Relaxed point defects in HoSeBr (Pmmn)

Each is one defect in a periodic cell, named by the atoms that it adds and removes. Nearby atoms may have rearranged, and its site needn't be the most stable one. Unless it was free, the lattice is the bulk crystal's, which may come from another functional.

One interstitial B atom (BBr16Ho16Se16, charge +1), loosely relaxed in r2SCAN+rVV10:
49
Lattice="-8.1375 0 7.9229 -8.1375 0 -7.9229 0 -11.1781 7.9229" pbc="T T T"
Br -7.213 -1.53 -3.016
Br -11.214 -1.341 -3.002
Ho -9.179 -7.047 -1.175
Ho -5.085 -1.308 -1.233
Ho -13.221 -1.428 -1.083
Ho -9.19 -1.388 -1.088
Se -5.082 -4.108 -0.893
Se -9.126 -4.235 -0.79
Se -6.841 -7.009 0.684
Se -11.145 -6.986 0.843
Se -7.09 -1.374 0.84
Se -3.08 -1.375 0.844
Se -15.229 -1.404 0.895
Se -11.221 -1.403 0.892
Ho -7.071 -4.108 1.136
Ho -3.092 -4.106 1.129
Ho -11.163 -4.193 1.191
Ho -6.948 -9.794 1.348
Br -9.072 -4.226 3.045
Br -1.092 -4.238 3.033
Br -9.102 -9.749 3.11
Br -13.222 -4.273 3.096
Br -5.077 -4.224 3.064
Br -5.084 -10.311 3.337
Br -15.44 -6.955 4.685
Br -11.009 -6.945 4.69
Br -7.095 -7.028 4.873
Br -3.078 -7.041 4.877
Br -11.097 -1.535 4.906
Br -7.092 -1.343 4.924
Ho -13.227 -6.734 6.232
Ho -9.128 -7.048 6.753
Ho -5.088 -6.981 6.815
Ho -9.118 -1.385 6.835
Se -13.22 -9.548 6.941
Se -5.08 -9.748 7.143
Se -9.171 -4.237 7.122
Se -5.078 -4.185 7.115
Se -9.257 -9.789 7.208
Se -0.92 -9.785 7.199
B -13.218 -8.155 8.514
Se -11.468 -7.018 8.608
Se -7.161 -6.988 8.77
Ho -7.153 -9.777 9.122
Ho -3.005 -9.775 9.122
Ho -7.138 -4.195 9.104
Ho -11.34 -9.797 9.276
Br -9.191 -9.757 11.033
Br -5.081 -9.724 11.004

One interstitial B atom (BBr16Ho16Se16, charge -1), loosely relaxed in r2SCAN+rVV10:
49
Lattice="-8.1375 0 7.9229 -8.1375 0 -7.9229 0 -11.1781 7.9229" pbc="T T T"
Br -11.219 -1.388 -3.076
Br -7.071 -1.401 -3.068
Ho -9.16 -6.921 -1.195
Ho -9.151 -1.368 -1.203
Ho -5.082 -1.464 -1.109
Ho -13.215 -1.449 -1.103
Se -9.163 -4.133 -0.906
Se -5.082 -4.236 -0.761
Se -11.232 -6.967 0.809
Se -15.308 -1.389 0.823
Se -11.122 -1.393 0.816
Se -7.146 -1.357 0.822
Se -3.032 -1.361 0.829
Se -7.496 -6.857 1.015
Ho -7.366 -9.711 1.055
Ho -11.182 -4.177 1.104
Ho -3.004 -4.16 1.15
Ho -7.167 -4.15 1.15
Br -5.089 -10.068 2.832
Br -13.218 -4.19 3.011
Br -5.085 -4.165 3.035
Br -9.282 -9.762 3.065
Br -9.213 -4.087 3.069
Br -0.952 -4.102 3.063
Br -3.075 -6.959 4.812
Br -7.103 -6.948 4.829
Br -11.231 -1.391 4.856
Br -7.092 -1.387 4.868
Br -11.376 -7.033 5.136
Br -15.069 -7.05 5.15
Ho -5.081 -6.994 6.735
Ho -9.163 -6.921 6.734
Ho -9.157 -1.37 6.737
Se -9.038 -9.735 6.928
Se -1.119 -9.737 6.929
Se -5.083 -9.8 6.985
Se -5.081 -4.21 7.044
Se -9.135 -4.132 7.019
Se -13.223 -9.926 7.097
Ho -13.217 -7.112 7.424
Se -7.075 -6.963 8.727
Se -10.812 -6.863 8.948
Ho -3.088 -9.75 8.993
Ho -10.933 -9.727 8.98
Ho -7.079 -9.747 8.993
B -13.209 -8.949 8.985
Ho -7.117 -4.173 9.027
Br -5.081 -9.769 10.924
Br -9.017 -9.732 10.991

One interstitial B atom (BBr16Ho16Se16, atomic moments summing to 0.7 μB), loosely relaxed in r2SCAN+rVV10:
49
Lattice="-8.1375 0 7.9229 -8.1375 0 -7.9229 0 -11.1781 7.9229" pbc="T T T"
Br -7.203 -1.525 -3.002
Br -11.181 -1.403 -3.026
Ho -5.082 -1.33 -1.191
Ho -9.146 -7.025 -1.122
Ho -13.214 -1.397 -1.115
Ho -9.183 -1.386 -1.076
Se -5.092 -4.119 -0.901
Se -9.165 -4.204 -0.822
Se -6.943 -6.979 0.742
Se -11.163 -6.99 0.868
Se -15.213 -1.391 0.883
Se -11.229 -1.401 0.887
Se -7.095 -1.385 0.855
Se -3.069 -1.388 0.861
Ho -7.102 -4.175 1.112
Ho -3.091 -4.169 1.105
Ho -11.177 -4.193 1.169
Ho -6.913 -9.757 1.294
Br -9.103 -4.178 3.042
Br -5.088 -4.191 3.046
Br -1.079 -4.19 3.025
Br -9.081 -9.763 3.086
Br -13.231 -4.205 3.069
Br -5.09 -10.188 3.353
Br -15.433 -6.956 4.721
Br -11.04 -6.96 4.729
Br -7.095 -7.01 4.887
Br -3.074 -7.021 4.885
Br -11.107 -1.515 4.917
Br -7.112 -1.389 4.911
Ho -13.241 -6.823 6.377
Ho -9.163 -7.038 6.783
Ho -5.078 -6.981 6.814
Ho -9.123 -1.384 6.849
Se -13.183 -9.681 6.915
Se -5.079 -9.757 7.147
Se -9.154 -4.216 7.087
Se -5.08 -4.192 7.093
Se -9.238 -9.787 7.186
Se -0.936 -9.779 7.167
B -13.19 -8.154 8.463
Se -11.374 -7.009 8.665
Se -7.146 -6.985 8.77
Ho -7.16 -9.782 9.112
Ho -2.991 -9.785 9.114
Ho -7.137 -4.188 9.077
Ho -11.354 -9.788 9.251
Br -9.193 -9.771 11.026
Br -5.077 -9.748 10.989

One interstitial B atom (BBr16Ho16Se16, charge +2, atomic moments summing to 0.7 μB), loosely relaxed in r2SCAN+rVV10:
49
Lattice="-8.1375 0 7.9229 -8.1375 0 -7.9229 0 -11.1781 7.9229" pbc="T T T"
Br -7.154 -1.433 -3.043
Br -11.223 -1.343 -2.982
Ho -9.223 -7.044 -1.172
Ho -5.083 -1.316 -1.194
Ho -13.214 -1.509 -1.064
Ho -9.155 -1.428 -1.122
Se -9.115 -4.255 -0.754
Se -5.072 -4.101 -0.829
Se -6.827 -7.017 0.675
Se -11.143 -7.006 0.873
Se -15.249 -1.422 0.894
Se -11.188 -1.437 0.899
Se -7.099 -1.384 0.855
Se -3.065 -1.384 0.854
Ho -7.129 -9.852 1.225
Ho -11.141 -4.231 1.247
Ho -7.074 -4.1 1.199
Ho -3.083 -4.099 1.202
Br -5.093 -9.891 3.115
Br -9.123 -9.785 3.096
Br -9.07 -4.234 3.104
Br -5.08 -4.246 3.113
Br -1.089 -4.212 3.107
Br -13.219 -4.369 3.185
Br -15.53 -7.045 4.65
Br -10.963 -7.04 4.697
Br -7.098 -7.014 4.906
Br -3.097 -7.018 4.889
Br -11.153 -1.436 4.878
Br -7.072 -1.357 4.943
Ho -13.267 -6.573 6
Ho -9.109 -7.045 6.778
Ho -5.091 -6.996 6.838
Ho -9.146 -1.43 6.797
Se -5.084 -9.757 7.142
Se -0.989 -9.804 7.136
Se -13.2 -9.557 7.054
Se -9.184 -9.809 7.158
Se -9.185 -4.253 7.17
Se -5.085 -4.214 7.199
B -13.19 -7.899 8.179
Se -11.45 -7.044 8.698
Se -7.166 -7.001 8.799
Ho -7.12 -9.792 9.133
Ho -3.041 -9.793 9.125
Ho -11.164 -9.871 9.182
Ho -7.157 -4.222 9.17
Br -9.162 -9.823 11.038
Br -5.077 -9.746 11.035

One interstitial Cu atom (Br16CuHo16Se16, charge +3), relaxed in r2SCAN+rVV10:
49
Lattice="-8.1375 0 7.9229 -8.1375 0 -7.9229 0 -11.1781 7.9229" pbc="T T T"
Br -11.206 -1.464 -3.069
Br -7.102 -1.342 -3.069
Ho -9.2 -6.986 -1.159
Ho -13.222 -1.4 -1.165
Ho -9.153 -1.399 -1.194
Ho -5.081 -1.398 -1.166
Se -9.17 -4.199 -0.849
Se -5.087 -4.201 -0.829
Se -11.182 -1.405 0.85
Se -7.121 -1.388 0.849
Se -11.157 -6.987 0.909
Se -7.146 -6.986 0.899
Se -15.263 -1.405 0.853
Se -3.04 -1.389 0.853
Ho -7.167 -9.847 1.118
Ho -7.167 -4.126 1.122
Ho -3.002 -4.127 1.116
Ho -11.197 -4.19 1.198
Cu -5.085 -6.987 2.09
Br -5.082 -9.331 3.034
Br -5.082 -4.643 3.036
Br -9.133 -9.765 3.06
Br -13.222 -4.185 3.086
Br -9.133 -4.216 3.061
Br -1.035 -4.213 3.061
Br -15.282 -6.987 4.897
Br -11.163 -6.991 4.894
Br -7.099 -6.986 4.925
Br -3.068 -6.992 4.928
Br -7.105 -1.462 4.856
Br -11.203 -1.327 4.853
Ho -13.219 -6.987 6.703
Ho -9.154 -1.398 6.731
Ho -9.103 -6.988 6.761
Ho -5.082 -6.988 6.875
Se -13.224 -9.776 7.093
Se -9.139 -9.777 7.07
Se -5.088 -9.778 7.086
Se -1.033 -9.772 7.071
Se -9.136 -4.203 7.07
Se -5.084 -4.199 7.087
Se -11.159 -6.986 8.82
Se -7.147 -6.986 8.828
Ho -11.14 -9.846 9.041
Ho -7.111 -9.783 9.119
Ho -3.056 -9.782 9.117
Ho -7.114 -4.191 9.118
Br -9.172 -9.752 10.982
Br -5.083 -9.788 11.008

One interstitial Cu atom (Br16CuHo16Se16, charge -1), loosely relaxed in r2SCAN+rVV10:
49
Lattice="-8.1375 0 7.9229 -8.1375 0 -7.9229 0 -11.1781 7.9229" pbc="T T T"
Br -11.159 -1.444 -3.078
Br -7.105 -1.426 -3.05
Ho -13.228 -1.429 -1.163
Ho -9.155 -1.403 -1.159
Ho -9.133 -6.999 -1.109
Ho -5.073 -1.428 -1.129
Se -9.155 -4.19 -0.856
Se -5.086 -4.214 -0.88
Se -15.241 -1.424 0.844
Se -11.204 -1.413 0.82
Se -7.117 -1.39 0.839
Se -11.181 -6.993 0.86
Se -3.04 -1.386 0.86
Ho -7.037 -9.816 0.98
Se -7.205 -6.937 0.973
Ho -11.197 -4.188 1.113
Ho -7.116 -4.164 1.117
Ho -3.04 -4.166 1.097
Cu -5.092 -7.895 1.647
Br -9.075 -9.772 2.957
Br -13.231 -4.22 3.021
Br -9.164 -4.151 3.023
Br -5.077 -4.166 3.039
Br -1.001 -4.185 3.02
Br -5.094 -9.885 3.131
Br -15.233 -6.981 4.943
Br -11.207 -6.973 4.945
Br -7.135 -6.96 4.909
Br -3.049 -6.991 4.893
Br -11.182 -1.413 4.895
Br -7.149 -1.431 4.875
Se -13.211 -9.882 6.794
Ho -9.19 -6.992 6.842
Ho -5.092 -7.014 6.798
Ho -9.144 -1.412 6.822
Ho -13.222 -7.063 6.908
Se -9.135 -9.792 7.016
Se -1.028 -9.773 6.986
Se -9.142 -4.196 7.007
Se -5.074 -4.243 7.037
Se -5.083 -9.8 7.066
Se -7.12 -7.005 8.791
Ho -11.263 -9.793 8.897
Se -11.113 -6.932 8.901
Ho -7.136 -9.791 9.047
Ho -3.018 -9.785 9.037
Ho -7.12 -4.203 9.017
Br -9.229 -9.8 10.876
Br -5.075 -9.774 10.932

One interstitial Cu atom (Br16CuHo16Se16, charge -3), loosely relaxed in r2SCAN+rVV10:
49
Lattice="-8.1375 0 7.9229 -8.1375 0 -7.9229 0 -11.1781 7.9229" pbc="T T T"
Br -11.187 -1.457 -3.029
Br -7.096 -1.414 -3.013
Ho -5.029 -1.456 -1.082
Ho -13.268 -1.39 -1.079
Ho -9.164 -1.393 -1.133
Ho -9.072 -7.039 -1.045
Se -5.1 -4.218 -0.965
Se -9.16 -4.19 -0.882
Se -7.117 -1.387 0.846
Ho -7.054 -9.811 0.875
Se -11.18 -6.993 0.868
Ho -3.034 -4.184 0.947
Se -11.189 -1.416 0.859
Ho -7.087 -4.194 1.046
Se -15.233 -1.418 0.969
Se -3.054 -1.388 0.96
Se -7.188 -6.937 1.063
Ho -11.198 -4.186 1.088
Cu -5.102 -7.882 1.737
Br -9.088 -9.777 2.902
Br -1.016 -4.177 2.945
Br -13.236 -4.229 2.982
Br -9.154 -4.163 2.986
Br -5.061 -4.143 2.963
Br -5.095 -9.925 3.077
Br -7.153 -6.995 4.945
Br -3.029 -6.98 4.935
Br -11.16 -1.396 4.92
Br -7.15 -1.448 4.905
Br -11.214 -7.007 4.95
Br -15.221 -6.944 4.952
Se -13.218 -9.862 6.782
Ho -5.095 -6.996 6.819
Se -1.038 -9.78 6.932
Ho -9.246 -6.96 6.914
Se -9.127 -4.193 6.934
Ho -9.129 -1.411 6.924
Se -9.131 -9.787 7.002
Se -5.099 -9.795 7.032
Ho -13.212 -7.06 6.972
Se -5.07 -4.229 7.007
Ho -11.276 -9.762 8.837
Se -7.116 -7.014 8.818
Ho -7.146 -4.172 8.933
Ho -7.132 -9.784 9.027
Ho -3.008 -9.82 8.957
Se -11.134 -6.94 9.012
Br -9.223 -9.814 10.85
Br -5.066 -9.772 10.904

One interstitial Cu atom (Br16CuHo16Se16, charge -2, atomic moments summing to 0.6 μB), loosely relaxed in r2SCAN+rVV10:
49
Lattice="-8.1375 0 7.9229 -8.1375 0 -7.9229 0 -11.1781 7.9229" pbc="T T T"
Br -11.171 -1.453 -3.053
Br -7.1 -1.422 -3.031
Ho -9.103 -7.018 -1.076
Ho -13.245 -1.409 -1.122
Ho -9.159 -1.396 -1.145
Ho -5.053 -1.44 -1.105
Se -9.155 -4.189 -0.87
Se -5.096 -4.215 -0.916
Se -11.196 -1.415 0.838
Se -7.118 -1.388 0.844
Ho -7.043 -9.812 0.917
Se -11.183 -6.992 0.865
Se -15.229 -1.421 0.912
Se -3.049 -1.385 0.914
Se -7.2 -6.934 1.022
Ho -3.033 -4.178 1.018
Ho -11.196 -4.185 1.098
Ho -7.105 -4.177 1.087
Cu -5.097 -7.898 1.679
Br -9.078 -9.777 2.928
Br -13.234 -4.224 2.994
Br -9.163 -4.158 3.009
Br -5.065 -4.154 2.998
Br -1.008 -4.174 2.983
Br -5.096 -9.916 3.098
Br -7.147 -6.977 4.931
Br -3.035 -6.984 4.913
Br -11.168 -1.409 4.915
Br -7.155 -1.445 4.893
Br -15.225 -6.957 4.952
Br -11.21 -6.983 4.952
Se -13.219 -9.876 6.777
Ho -5.092 -7.005 6.806
Ho -13.214 -7.065 6.945
Ho -9.218 -6.975 6.884
Ho -9.133 -1.409 6.88
Se -9.134 -9.787 7.004
Se -1.036 -9.774 6.953
Se -9.136 -4.193 6.966
Se -5.074 -4.236 7.022
Se -5.092 -9.797 7.053
Se -7.111 -7.01 8.807
Ho -11.274 -9.777 8.857
Ho -7.141 -9.786 9.039
Ho -3.009 -9.8 8.999
Se -11.115 -6.938 8.969
Ho -7.138 -4.187 8.972
Br -9.231 -9.812 10.862
Br -5.071 -9.774 10.913

One interstitial Cu atom (Br16CuHo16Se16, charge +2, atomic moments summing to 0.8 μB), relaxed in r2SCAN+rVV10:
49
Lattice="-8.1375 0 7.9229 -8.1375 0 -7.9229 0 -11.1781 7.9229" pbc="T T T"
Br -11.204 -1.456 -3.068
Br -7.103 -1.346 -3.066
Ho -9.205 -6.987 -1.157
Ho -13.222 -1.405 -1.157
Ho -9.153 -1.399 -1.187
Ho -5.082 -1.393 -1.157
Se -9.174 -4.2 -0.844
Se -5.084 -4.203 -0.819
Se -15.261 -1.408 0.846
Se -11.181 -1.407 0.844
Se -7.123 -1.387 0.844
Se -3.043 -1.387 0.846
Se -11.157 -6.986 0.898
Se -7.15 -6.986 0.893
Ho -7.176 -9.855 1.108
Ho -7.174 -4.12 1.109
Ho -2.993 -4.119 1.105
Ho -11.201 -4.193 1.193
Cu -5.086 -6.989 2.083
Br -5.084 -9.335 3.026
Br -5.082 -4.642 3.025
Br -9.132 -9.763 3.062
Br -13.221 -4.185 3.095
Br -9.132 -4.214 3.061
Br -1.036 -4.214 3.061
Br -15.283 -6.987 4.896
Br -11.162 -6.989 4.893
Br -7.098 -6.986 4.921
Br -3.07 -6.99 4.922
Br -7.105 -1.453 4.857
Br -11.202 -1.337 4.855
Ho -13.22 -6.988 6.703
Ho -9.153 -1.398 6.74
Ho -9.1 -6.987 6.764
Ho -5.082 -6.988 6.883
Se -13.225 -9.773 7.104
Se -9.133 -9.775 7.076
Se -5.087 -9.777 7.101
Se -1.039 -9.772 7.079
Se -9.129 -4.202 7.077
Se -5.084 -4.199 7.101
Se -11.156 -6.987 8.814
Se -7.147 -6.987 8.817
Ho -11.133 -9.852 9.03
Ho -7.107 -9.78 9.116
Ho -3.063 -9.779 9.115
Ho -7.107 -4.194 9.115
Br -9.174 -9.757 10.984
Br -5.084 -9.789 11.017

One interstitial P atom (Br16Ho16PSe16, charge -3), loosely relaxed in r2SCAN+rVV10:
49
Lattice="-8.1375 0 7.9229 -8.1375 0 -7.9229 0 -11.1781 7.9229" pbc="T T T"
Br -11.188 -1.382 -3.068
Br -7.168 -1.6 -2.974
Ho -9.149 -6.977 -1.265
Ho -13.212 -1.355 -1.118
Ho -9.196 -1.353 -1.102
Ho -5.08 -1.439 -1.13
Se -9.196 -4.144 -0.962
Se -5.082 -4.225 -0.83
Se -11.254 -6.987 0.762
Se -15.263 -1.426 0.812
Se -11.182 -1.423 0.824
Se -7.122 -1.362 0.834
Se -3.035 -1.37 0.828
Se -7.612 -6.852 0.901
Ho -11.197 -4.188 1.016
Ho -7.176 -4.201 1.076
Ho -2.995 -4.21 1.082
Ho -6.938 -9.64 1.27
P -5.09 -7.855 1.946
Br -13.224 -4.239 2.946
Br -5.1 -10.872 3.043
Br -9.185 -9.802 3.04
Br -9.218 -4.116 2.99
Br -0.946 -4.137 2.989
Br -5.083 -4.006 2.969
Br -7.069 -6.934 4.775
Br -3.08 -6.943 4.785
Br -11.14 -1.578 4.935
Br -7.108 -1.384 4.853
Br -15.092 -6.994 5.043
Br -11.36 -6.986 5.028
Ho -9.151 -6.986 6.623
Ho -5.076 -7 6.69
Ho -9.102 -1.354 6.797
Se -13.219 -9.848 6.951
Se -5.081 -9.816 6.992
Se -5.082 -4.204 6.956
Se -9.127 -4.145 6.964
Se -9.206 -9.764 7.058
Se -0.957 -9.761 7.077
Ho -13.22 -7.061 7.351
Se -7.062 -6.978 8.666
Se -10.682 -6.869 8.8
Ho -7.107 -4.185 8.932
Ho -3.009 -9.752 8.985
Ho -7.158 -9.739 8.977
Ho -11.377 -9.644 9.211
Br -5.086 -9.76 10.869
Br -9.113 -9.79 10.959

One interstitial P atom (Br16Ho16PSe16, charge -1), relaxed in r2SCAN+rVV10:
49
Lattice="-8.1375 0 7.9229 -8.1375 0 -7.9229 0 -11.1781 7.9229" pbc="T T T"
Br -11.25 -1.335 -3.013
Br -7.174 -1.29 -2.996
Ho -9.243 -6.987 -1.138
Ho -13.272 -1.384 -1.104
Ho -9.221 -1.376 -1.099
Ho -5.135 -1.412 -1.102
Se -9.224 -4.179 -0.87
Se -5.158 -4.181 -0.878
Se -11.228 -6.987 0.83
Se -7.213 -6.986 0.765
Se -15.307 -1.384 0.858
Se -11.255 -1.372 0.866
Se -7.17 -1.408 0.863
Se -3.115 -1.426 0.868
Ho -7.164 -9.768 1.105
Ho -11.251 -4.177 1.124
Ho -7.164 -4.206 1.105
Ho -3.108 -4.331 1.184
Br -9.202 -9.764 3.015
Br -9.203 -4.207 3.012
Br -5.175 -9.782 3.067
Br -5.174 -4.209 3.068
Br -13.251 -4.146 3.07
Br -1.034 -3.757 3.071
Br -15.412 -6.987 4.777
Br -11.164 -6.98 4.88
Br -3.137 -7.005 4.895
Br -11.253 -1.462 4.909
Br -7.174 -1.507 4.925
Br -7.305 -6.99 4.998
Ho -13.309 -6.986 6.611
Ho -5.175 -6.986 6.751
Ho -9.222 -1.419 6.821
Se -13.294 -9.793 7.046
Se -9.21 -9.766 7.135
Se -5.161 -9.792 7.092
Se -1.086 -9.796 7.053
Ho -9.319 -6.987 7.05
Se -9.211 -4.208 7.129
Se -5.156 -4.185 7.082
P -11.77 -6.995 8.699
Se -6.874 -6.984 8.87
Ho -3.111 -9.798 9.046
Ho -7.174 -9.775 9.115
Ho -11.243 -9.647 9.111
Ho -7.173 -4.198 9.107
Se -9.83 -6.975 9.773
Br -9.176 -10.209 11.005
Br -5.11 -9.824 10.995

One interstitial P atom (Br16Ho16PSe16, charge +1), relaxed in r2SCAN+rVV10:
49
Lattice="-8.1375 0 7.9229 -8.1375 0 -7.9229 0 -11.1781 7.9229" pbc="T T T"
Br -11.161 -1.379 -3.083
Br -7.164 -1.555 -3.014
Ho -9.224 -6.987 -1.235
Ho -13.223 -1.404 -1.209
Ho -5.088 -1.357 -1.182
Ho -9.177 -1.363 -1.145
Se -9.094 -4.206 -0.778
Se -5.083 -4.176 -0.762
Se -11.128 -6.955 0.844
Se -15.246 -1.395 0.794
Se -11.206 -1.398 0.798
Se -7.123 -1.305 0.837
Se -3.046 -1.307 0.831
Se -7.034 -6.884 0.927
Ho -6.951 -9.79 1.193
Ho -11.185 -4.152 1.155
Ho -7.103 -3.995 1.229
Ho -3.055 -3.997 1.217
P -5.086 -7.543 2.038
Br -9.066 -9.73 3.046
Br -5.09 -10.583 3.14
Br -13.224 -4.215 3.05
Br -9.156 -4.206 3.078
Br -1.005 -4.211 3.069
Br -5.074 -4.054 3.129
Br -7.144 -1.379 4.835
Br -7.076 -7.002 4.866
Br -3.094 -6.991 4.871
Br -15.275 -6.939 4.855
Br -11.175 -6.941 4.853
Br -11.15 -1.545 4.911
Ho -13.224 -6.971 6.668
Ho -9.088 -6.989 6.684
Ho -9.128 -1.357 6.771
Ho -5.085 -6.977 6.856
Se -13.22 -9.767 6.97
Se -5.085 -9.752 7.112
Se -9.23 -9.737 7.133
Se -0.939 -9.733 7.131
Se -9.206 -4.207 7.13
Se -5.079 -4.195 7.074
Se -7.182 -6.952 8.761
Se -11.276 -6.889 8.847
Ho -11.343 -9.797 9.108
Ho -7.16 -9.726 9.107
Ho -3.007 -9.729 9.104
Ho -7.117 -4.15 9.067
Br -9.241 -9.72 10.972
Br -5.083 -9.717 10.974

One interstitial P atom (Br16Ho16PSe16, charge +3), loosely relaxed in r2SCAN+rVV10:
49
Lattice="-8.1375 0 7.9229 -8.1375 0 -7.9229 0 -11.1781 7.9229" pbc="T T T"
Br -11.209 -1.458 -3.123
Br -7.097 -1.343 -3.12
Ho -9.273 -6.985 -1.273
Ho -9.153 -1.398 -1.263
Ho -13.218 -1.423 -1.205
Ho -5.084 -1.372 -1.205
Se -9.141 -4.231 -0.842
Se -5.085 -4.205 -0.799
Se -15.271 -1.447 0.789
Se -11.165 -1.446 0.786
Se -7.138 -1.351 0.786
Se -3.03 -1.352 0.789
Se -11.087 -6.989 0.872
Ho -7.187 -9.95 1.103
Se -6.926 -6.991 1.082
Ho -7.186 -4.024 1.103
Ho -2.983 -4.027 1.099
Ho -11.195 -4.204 1.202
P -5.09 -6.984 2.492
Br -5.086 -9.609 3.043
Br -5.081 -4.368 3.046
Br -9.12 -9.746 3.069
Br -13.219 -4.213 3.097
Br -9.116 -4.236 3.066
Br -1.049 -4.23 3.065
Br -7.098 -1.453 4.805
Br -11.207 -1.341 4.806
Br -15.28 -6.986 4.899
Br -11.162 -6.987 4.9
Br -7.027 -6.987 4.887
Br -3.149 -6.992 4.892
Ho -13.22 -6.987 6.674
Ho -9.037 -6.988 6.661
Ho -9.151 -1.395 6.665
Ho -5.088 -6.986 6.967
Se -13.223 -9.769 7.125
Se -5.086 -9.764 7.119
Se -9.164 -9.744 7.078
Se -1.005 -9.741 7.08
Se -9.163 -4.229 7.08
Se -5.083 -4.21 7.118
Se -7.219 -6.987 8.8
Ho -11.121 -9.95 9.025
Se -11.375 -6.984 9
Ho -7.113 -9.772 9.126
Ho -3.058 -9.772 9.124
Ho -7.109 -4.203 9.125
Br -5.085 -9.76 11.019
Br -9.189 -9.738 10.991

One interstitial P atom (Br16Ho16PSe16, charge -2, atomic moments summing to 0.6 μB), relaxed in r2SCAN+rVV10:
49
Lattice="-8.1375 0 7.9229 -8.1375 0 -7.9229 0 -11.1781 7.9229" pbc="T T T"
Br -11.245 -1.359 -3.004
Br -7.182 -1.328 -2.98
Ho -9.259 -6.991 -1.119
Ho -13.275 -1.385 -1.077
Ho -9.238 -1.355 -1.068
Ho -5.128 -1.417 -1.095
Se -9.213 -4.178 -0.87
Se -5.156 -4.176 -0.918
Se -7.238 -6.98 0.784
Se -11.241 -6.986 0.85
Se -15.31 -1.378 0.895
Se -11.268 -1.373 0.9
Se -7.16 -1.411 0.865
Se -3.133 -1.42 0.892
Ho -7.13 -9.762 1.072
Ho -3.074 -4.362 1.103
Ho -11.237 -4.162 1.112
Ho -7.137 -4.21 1.094
Br -9.183 -9.772 3.001
Br -5.157 -9.819 3.029
Br -13.251 -4.155 3.044
Br -9.188 -4.195 3.005
Br -5.152 -4.167 3.039
Br -1.024 -3.802 3.038
Br -15.413 -6.976 4.811
Br -11.172 -6.972 4.888
Br -3.167 -7.012 4.93
Br -7.174 -1.464 4.949
Br -11.236 -1.442 4.92
Br -7.315 -6.995 5.031
Ho -13.298 -6.995 6.652
Ho -5.204 -6.986 6.787
Ho -9.231 -1.444 6.869
Se -13.279 -9.802 7
Se -1.069 -9.796 7.039
Se -9.17 -9.769 7.089
Se -5.147 -9.791 7.084
Ho -9.386 -6.984 7.11
Se -9.163 -4.21 7.069
Se -5.134 -4.191 7.063
P -11.857 -6.982 8.784
Se -6.924 -6.985 8.898
Ho -3.088 -9.809 9.036
Ho -11.213 -9.603 9.031
Ho -7.168 -9.774 9.084
Ho -7.165 -4.183 9.056
Se -9.918 -6.993 9.826
Br -9.164 -10.2 10.969
Br -5.102 -9.805 10.978

One interstitial P atom (Br16Ho16PSe16, atomic moments summing to 0.6 μB), loosely relaxed in r2SCAN+rVV10:
49
Lattice="-8.1375 0 7.9229 -8.1375 0 -7.9229 0 -11.1781 7.9229" pbc="T T T"
Br -11.247 -1.337 -3.034
Br -7.173 -1.27 -3.013
Ho -9.264 -6.987 -1.086
Ho -13.266 -1.383 -1.131
Ho -9.222 -1.384 -1.128
Ho -5.13 -1.412 -1.132
Se -9.222 -4.186 -0.854
Se -5.154 -4.188 -0.885
Se -7.143 -6.986 0.766
Se -15.304 -1.377 0.841
Se -7.167 -1.416 0.842
Se -11.247 -6.986 0.887
Se -11.253 -1.372 0.852
Se -3.114 -1.426 0.852
Ho -7.159 -9.783 1.109
Ho -11.244 -4.162 1.149
Ho -7.159 -4.189 1.113
Ho -3.096 -4.286 1.177
Br -9.188 -9.745 3.027
Br -9.189 -4.231 3.027
Br -5.157 -9.728 3.062
Br -5.151 -4.252 3.058
Br -13.255 -4.177 3.087
Br -1.031 -3.76 3.075
Br -15.488 -6.988 4.762
Br -11.168 -6.987 4.913
Br -3.14 -6.996 4.927
Br -11.249 -1.462 4.887
Br -7.173 -1.525 4.912
Br -7.241 -6.99 4.982
Ho -13.403 -6.984 6.533
Ho -5.147 -6.987 6.808
Ho -9.224 -1.411 6.794
Ho -9.224 -6.987 6.931
Se -13.289 -9.785 7.038
Se -9.207 -9.753 7.142
Se -5.155 -9.783 7.111
Se -1.086 -9.789 7.069
Se -9.206 -4.222 7.131
Se -5.152 -4.192 7.104
P -11.774 -6.999 8.695
Se -7.012 -6.985 8.87
Ho -7.162 -9.823 9.126
Ho -3.105 -9.814 9.073
Ho -11.233 -9.697 9.112
Ho -7.162 -4.149 9.118
Se -9.913 -6.972 9.828
Br -9.173 -10.206 11.008
Br -5.115 -9.798 11.013

One interstitial P atom (Br16Ho16PSe16, charge +2, atomic moments summing to 0.6 μB), loosely relaxed in r2SCAN+rVV10:
49
Lattice="-8.1375 0 7.9229 -8.1375 0 -7.9229 0 -11.1781 7.9229" pbc="T T T"
Br -7.123 -1.437 -3.078
Br -11.171 -1.327 -3.069
Ho -9.263 -6.986 -1.281
Ho -13.217 -1.424 -1.197
Ho -9.145 -1.407 -1.192
Ho -5.083 -1.394 -1.195
Se -9.108 -4.232 -0.804
Se -5.086 -4.232 -0.785
Se -11.111 -6.995 0.838
Se -15.262 -1.464 0.806
Se -11.177 -1.461 0.809
Se -7.124 -1.359 0.805
Se -3.038 -1.356 0.804
Se -7.008 -7.02 0.933
Ho -7.124 -9.958 1.192
Ho -11.179 -4.216 1.181
Ho -7.109 -4.063 1.191
Ho -3.054 -4.058 1.187
P -5.11 -6.821 2.223
Br -5.086 -10 3.114
Br -9.138 -9.748 3.078
Br -13.22 -4.242 3.071
Br -9.126 -4.243 3.08
Br -1.037 -4.239 3.078
Br -5.071 -3.775 3.128
Br -15.287 -6.994 4.85
Br -11.155 -6.998 4.849
Br -7.04 -6.976 4.843
Br -3.131 -6.983 4.842
Br -11.183 -1.439 4.844
Br -7.132 -1.329 4.858
Ho -13.219 -7.007 6.621
Ho -9.046 -6.991 6.649
Ho -9.158 -1.405 6.729
Ho -5.08 -6.997 6.885
Se -13.222 -9.776 7.146
Se -9.2 -9.751 7.119
Se -5.088 -9.782 7.102
Se -0.97 -9.75 7.113
Se -9.196 -4.234 7.115
Se -5.083 -4.213 7.105
Se -7.19 -6.994 8.758
Se -11.32 -7.009 8.873
Ho -11.184 -9.953 9.119
Ho -7.127 -9.78 9.1
Ho -3.044 -9.778 9.095
Ho -7.124 -4.217 9.101
Br -9.169 -9.746 11.006
Br -5.082 -9.746 10.988
